Relaxed structures from a DFT study of atomic F adsorbed on Ir(211) precovered with 11.0 O per nm²

They can include metastable forms and reference structures, such as a clean host or a free molecule. Learned potentials proposed many of the starting structures, and made any amorphous part.

A slab (FIr72O12), relaxed in rev-vdW-DF2 with the first 36 atoms held:
85
Lattice="10.5678 0 0 -2.1136 10.3543 0 0 0 25" pbc="T T F"
Ir 9.511 0.863 6
Ir 7.397 2.589 6
Ir 5.284 4.314 6
Ir 3.17 6.04 6
Ir 1.057 7.766 6
Ir -1.057 9.492 6
Ir 3.523 0 6.788
Ir 1.409 1.726 6.788
Ir -0.705 3.451 6.788
Ir 7.75 5.177 6.788
Ir 5.636 6.903 6.788
Ir 3.523 8.629 6.788
Ir 5.988 0.863 7.575
Ir 3.875 2.589 7.575
Ir 1.761 4.314 7.575
Ir -0.352 6.04 7.575
Ir 8.102 7.766 7.575
Ir 5.988 9.492 7.575
Ir 0 0 8.363
Ir 8.454 1.726 8.363
Ir 6.341 3.451 8.363
Ir 4.227 5.177 8.363
Ir 2.114 6.903 8.363
Ir 0 8.629 8.363
Ir 2.466 0.863 9.151
Ir 0.352 2.589 9.151
Ir 8.806 4.314 9.151
Ir 6.693 6.04 9.151
Ir 4.579 7.766 9.151
Ir 2.466 9.492 9.151
Ir 7.045 0 9.938
Ir 4.932 1.726 9.938
Ir 2.818 3.451 9.938
Ir 0.705 5.177 9.938
Ir -1.409 6.903 9.938
Ir 7.045 8.629 9.938
Ir 9.504 0.854 10.735
Ir 7.384 2.577 10.736
Ir 5.277 4.302 10.733
Ir 3.163 6.031 10.731
Ir 1.046 7.756 10.733
Ir -1.066 9.476 10.736
Ir 1.401 1.712 11.501
Ir 9.852 3.441 11.501
Ir 7.738 5.17 11.498
Ir 5.624 6.889 11.497
Ir 3.512 8.614 11.496
Ir 1.404 10.341 11.499
Ir 3.887 2.598 12.227
Ir 1.768 4.322 12.226
Ir -0.345 6.054 12.227
Ir 5.988 9.491 12.233
Ir 6.021 0.856 12.278
Ir 8.088 7.796 12.278
Ir 0.045 0.05 13.078
Ir 8.495 1.779 13.077
Ir 6.372 3.501 13.101
Ir 4.259 5.218 13.099
Ir 2.147 6.942 13.099
Ir 0.042 8.669 13.101
Ir 6.714 6.043 13.846
Ir 2.467 9.513 13.846
Ir 2.491 0.889 13.86
Ir 0.372 2.614 13.861
Ir 8.828 4.345 13.86
Ir 4.582 7.772 13.863
Ir 4.915 1.716 14.691
Ir 2.811 3.434 14.686
Ir 0.689 5.168 14.686
Ir 9.152 6.884 14.691
Ir 6.987 0.004 14.764
Ir 7.063 8.576 14.763
O 8.169 1.448 14.96
O 6.072 3.14 15.02
O 3.963 4.857 15.022
O 1.853 6.58 15.022
O -0.253 8.303 15.02
O 8.241 10.022 14.961
O 5.824 7.092 15.319
O 3.669 8.848 15.323
O 3.737 0.274 15.363
O 1.633 2.001 15.361
O -0.48 3.727 15.361
O 7.975 5.441 15.364
F 6.042 9.553 16.372

A slab (FIr72O12), relaxed in rev-vdW-DF2 with the first 36 atoms held:
85
Lattice="10.5678 0 0 -2.1136 10.3543 0 0 0 25" pbc="T T F"
Ir 9.511 0.863 6
Ir 7.397 2.589 6
Ir 5.284 4.314 6
Ir 3.17 6.04 6
Ir 1.057 7.766 6
Ir -1.057 9.492 6
Ir 3.523 0 6.788
Ir 1.409 1.726 6.788
Ir -0.705 3.451 6.788
Ir 7.75 5.177 6.788
Ir 5.636 6.903 6.788
Ir 3.523 8.629 6.788
Ir 5.988 0.863 7.575
Ir 3.875 2.589 7.575
Ir 1.761 4.314 7.575
Ir -0.352 6.04 7.575
Ir 8.102 7.766 7.575
Ir 5.988 9.492 7.575
Ir 0 0 8.363
Ir 8.454 1.726 8.363
Ir 6.341 3.451 8.363
Ir 4.227 5.177 8.363
Ir 2.114 6.903 8.363
Ir 0 8.629 8.363
Ir 2.466 0.863 9.151
Ir 0.352 2.589 9.151
Ir 8.806 4.314 9.151
Ir 6.693 6.04 9.151
Ir 4.579 7.766 9.151
Ir 2.466 9.492 9.151
Ir 7.045 0 9.938
Ir 4.932 1.726 9.938
Ir 2.818 3.451 9.938
Ir 0.705 5.177 9.938
Ir -1.409 6.903 9.938
Ir 7.045 8.629 9.938
Ir 9.5 0.85 10.739
Ir 7.391 2.578 10.735
Ir 5.277 4.305 10.733
Ir 3.163 6.031 10.733
Ir 1.048 7.758 10.735
Ir -1.067 9.478 10.739
Ir 1.398 1.712 11.501
Ir 9.851 3.442 11.502
Ir 7.739 5.165 11.499
Ir 5.627 6.891 11.5
Ir 3.512 8.616 11.499
Ir 1.403 10.34 11.502
Ir 6.001 0.873 12.228
Ir 3.883 2.593 12.225
Ir 1.764 4.323 12.225
Ir -0.345 6.055 12.228
Ir 8.088 7.78 12.264
Ir 6.006 9.48 12.265
Ir 0.037 0.045 13.074
Ir 8.486 1.768 13.102
Ir 6.376 3.5 13.105
Ir 4.255 5.211 13.096
Ir 2.154 6.947 13.105
Ir 0.035 8.668 13.102
Ir 2.488 0.886 13.863
Ir 0.371 2.614 13.863
Ir 8.824 4.339 13.863
Ir 6.717 6.046 13.854
Ir 4.581 7.79 13.853
Ir 2.487 9.513 13.863
Ir 4.923 1.711 14.685
Ir 2.805 3.435 14.678
Ir 0.692 5.165 14.685
Ir 9.155 6.885 14.683
Ir 4.916 10.346 14.683
Ir 7.031 8.611 14.862
O 8.224 10.072 14.948
O 8.193 1.406 15.018
O 6.076 3.132 15.025
O 3.963 4.853 15.017
O 1.854 6.579 15.025
O -0.261 8.308 15.019
O 5.771 7.068 15.299
O 3.747 0.275 15.36
O 1.636 2.003 15.364
O -0.479 3.727 15.36
O 7.982 5.449 15.367
O 3.743 8.91 15.367
F 7.115 8.702 16.794

A slab (Ir72O12), relaxed in rev-vdW-DF2 with the first 36 atoms held:
84
Lattice="10.5678 0 0 -2.1136 10.3543 0 0 0 25" pbc="T T F"
Ir 9.511 0.863 6
Ir 7.397 2.589 6
Ir 5.284 4.314 6
Ir 3.17 6.04 6
Ir 1.057 7.766 6
Ir -1.057 9.492 6
Ir 3.523 0 6.788
Ir 1.409 1.726 6.788
Ir -0.705 3.451 6.788
Ir 7.75 5.177 6.788
Ir 5.636 6.903 6.788
Ir 3.523 8.629 6.788
Ir 5.988 0.863 7.575
Ir 3.875 2.589 7.575
Ir 1.761 4.314 7.575
Ir -0.352 6.04 7.575
Ir 8.102 7.766 7.575
Ir 5.988 9.492 7.575
Ir 0 0 8.363
Ir 8.454 1.726 8.363
Ir 6.341 3.451 8.363
Ir 4.227 5.177 8.363
Ir 2.114 6.903 8.363
Ir 0 8.629 8.363
Ir 2.466 0.863 9.151
Ir 0.352 2.589 9.151
Ir 8.806 4.314 9.151
Ir 6.693 6.04 9.151
Ir 4.579 7.766 9.151
Ir 2.466 9.492 9.151
Ir 7.045 0 9.938
Ir 4.932 1.726 9.938
Ir 2.818 3.451 9.938
Ir 0.705 5.177 9.938
Ir -1.409 6.903 9.938
Ir 7.045 8.629 9.938
Ir 9.504 0.854 10.736
Ir 7.39 2.58 10.736
Ir 5.277 4.305 10.736
Ir 3.163 6.031 10.736
Ir 1.049 7.757 10.736
Ir -1.064 9.483 10.736
Ir 1.399 1.713 11.503
Ir 9.853 3.439 11.503
Ir 7.739 5.164 11.502
Ir 5.626 6.89 11.503
Ir 3.512 8.616 11.503
Ir 1.398 10.342 11.503
Ir 5.994 0.87 12.225
Ir 3.88 2.595 12.225
Ir 1.767 4.321 12.225
Ir -0.347 6.047 12.225
Ir 8.108 7.772 12.225
Ir 5.994 9.498 12.225
Ir 0.03 0.036 13.103
Ir 8.484 1.762 13.103
Ir 6.37 3.487 13.103
Ir 4.257 5.213 13.103
Ir 2.143 6.939 13.103
Ir 0.029 8.665 13.103
Ir 2.482 0.882 13.863
Ir 0.368 2.608 13.863
Ir 8.822 4.334 13.863
Ir 6.709 6.059 13.863
Ir 4.595 7.784 13.864
Ir 2.481 9.511 13.863
Ir 4.919 1.709 14.682
Ir 2.805 3.435 14.682
Ir 0.691 5.161 14.682
Ir 9.145 6.887 14.683
Ir 7.031 8.612 14.682
Ir 4.918 10.337 14.682
O 8.19 1.402 15.025
O 6.077 3.128 15.025
O 3.963 4.853 15.025
O 1.849 6.58 15.025
O -0.264 8.305 15.025
O 8.19 10.03 15.025
O 3.748 0.276 15.366
O 1.634 2.002 15.366
O -0.479 3.728 15.366
O 7.975 5.453 15.367
O 5.861 7.178 15.366
O 3.747 8.904 15.366
